Relaxed point defects in La2ZnO4 (I4/mmm)

Each is one defect in a periodic cell, named by the atoms that it adds and removes. Nearby atoms may have rearranged, and its site needn't be the most stable one. Unless it was free, the lattice is the bulk crystal's, which may come from another functional.

One Zn vacancy (La40O80Zn19, charge -2), relaxed in r2SCAN:
139
Lattice="10.1506 -6.0903 6.2187 6.0903 -10.1506 -6.2187 8.1205 12.1807 0" pbc="T T T"
O 10.15 -4.06 -6.215
La 8.077 -8.162 -4.453
La 8.108 -4.079 -4.38
La 12.19 -4.037 -4.388
La 12.229 0.044 -4.443
La 16.211 0.04 -4.444
La 12.213 4.021 -4.441
O 10.144 -12.173 -3.121
O 12.179 -10.154 -3.117
O 10.135 -8.127 -3.137
O 14.208 -8.118 -3.094
O 4.07 -6.1 -3.131
O 8.109 -6.108 -3.138
O 12.177 -6.087 -3.118
O 6.083 -4.057 -3.106
O 10.152 -4.059 -3.122
O 14.217 -4.058 -3.11
O 8.127 -2.031 -3.111
O 12.194 -2.013 -3.126
O 16.232 -2.009 -3.134
O 10.166 0.01 -3.14
O 14.215 0.013 -3.114
O 8.123 2.032 -3.116
O 12.192 2.031 -3.112
O 16.229 2.033 -3.119
O 14.212 4.047 -3.116
O 10.166 4.051 -3.125
La 10.13 -10.141 -1.864
La 6.095 -6.112 -1.86
La 10.132 -6.109 -1.876
La 14.214 -6.085 -1.851
La 10.169 -2.009 -1.872
La 14.216 -2.015 -1.865
La 18.27 -2.009 -1.857
La 10.164 2.025 -1.871
La 14.215 2.034 -1.854
La 10.175 6.095 -1.856
La 14.194 -10.174 -1.835
La 18.272 -6.099 -1.838
La 6.075 -2.034 -1.843
La 6.087 2.04 -1.839
O 16.201 -14.002 0.004
O 14.078 -12.116 -0.004
Zn 16.219 -12.126 0.001
O 18.326 -12.141 -0.015
O 16.187 -10.207 0.003
O 12.141 -10.069 0.006
O 18.156 -8.194 0.002
Zn 20.282 -8.156 0.001
Zn 8.12 -8.12 0
O 10.122 -8.106 -0.01
Zn 12.169 -8.098 -0.002
O 14.252 -8.104 0.013
Zn 16.211 -8.115 0.001
O 20.177 -6.216 -0.001
O 8.142 -6.099 -0.02
O 12.177 -6.109 -0.011
O 16.24 -6.025 -0.015
Zn 4.115 -4.094 0
O 6.148 -4.116 0.009
Zn 8.137 -4.065 -0.011
O 10.147 -4.05 -0.003
Zn 12.167 -4.062 -0.004
O 14.167 -4.056 0.019
O 18.279 -4.063 0.005
Zn 20.204 -4.058 0.002
O 22.076 -4.091 0.001
Zn 16.223 -4.048 -0.002
O 4.164 -2.111 0.001
O 16.242 -2.057 -0.013
O 8.119 -2.003 0.008
O 12.181 -2.03 -0.006
O 20.197 -1.949 0.001
O 2.285 0.031 -0.007
Zn 4.157 -0.002 -0.003
O 6.082 0.004 -0.007
Zn 8.138 -0.012 0.002
O 10.194 -0.004 -0.013
Zn 12.193 0.001 0.003
O 14.214 -0.009 0.008
Zn 16.223 0.006 0.011
Zn 20.246 0.034 -0.001
O 18.213 0.056 -0.004
O 8.121 1.964 0.014
O 12.184 2.049 0.006
O 16.219 2.039 0.012
O 4.183 2.156 0.007
O 10.11 4.043 -0.011
Zn 12.192 4.038 0.002
O 14.238 4.045 0.02
Zn 4.079 4.096 -0.001
O 6.205 4.132 -0.009
Zn 8.15 4.055 -0.001
O 12.219 6.009 -0.009
O 8.175 6.146 0.004
O 6.035 8.081 0.004
Zn 8.142 8.065 0
O 10.283 8.057 0.001
O 8.161 9.942 0.001
La 18.274 -6.099 1.84
La 18.288 -2.023 1.843
La 6.087 2.036 1.837
La 10.166 6.113 1.835
La 14.186 -10.153 1.857
La 10.145 -6.094 1.851
La 14.198 -6.085 1.87
La 6.09 -2.052 1.857
La 14.191 -2.05 1.869
La 10.145 -2.047 1.862
La 10.141 2.022 1.853
La 14.229 2.047 1.876
La 18.266 2.05 1.862
La 14.228 6.081 1.864
O 10.149 -8.108 3.12
O 14.195 -8.109 3.127
O 8.131 -6.094 3.114
O 12.168 -6.091 3.108
O 16.238 -6.09 3.115
O 10.146 -4.073 3.117
O 14.196 -4.069 3.142
O 8.128 -2.051 3.132
O 12.167 -2.046 3.119
O 16.233 -2.028 3.105
O 10.143 -0.004 3.113
O 14.212 -0.003 3.126
O 18.276 -0.003 3.109
O 12.182 2.028 3.111
O 16.252 2.045 3.135
O 20.29 2.041 3.129
O 10.149 4.057 3.095
O 14.226 4.066 3.141
O 12.181 6.092 3.116
O 14.218 8.112 3.124
La 12.15 -8.082 4.442
La 8.15 -4.101 4.444
La 12.132 -4.101 4.44
La 12.172 -0.022 4.384
La 16.253 0.016 4.384
La 16.284 4.1 4.453
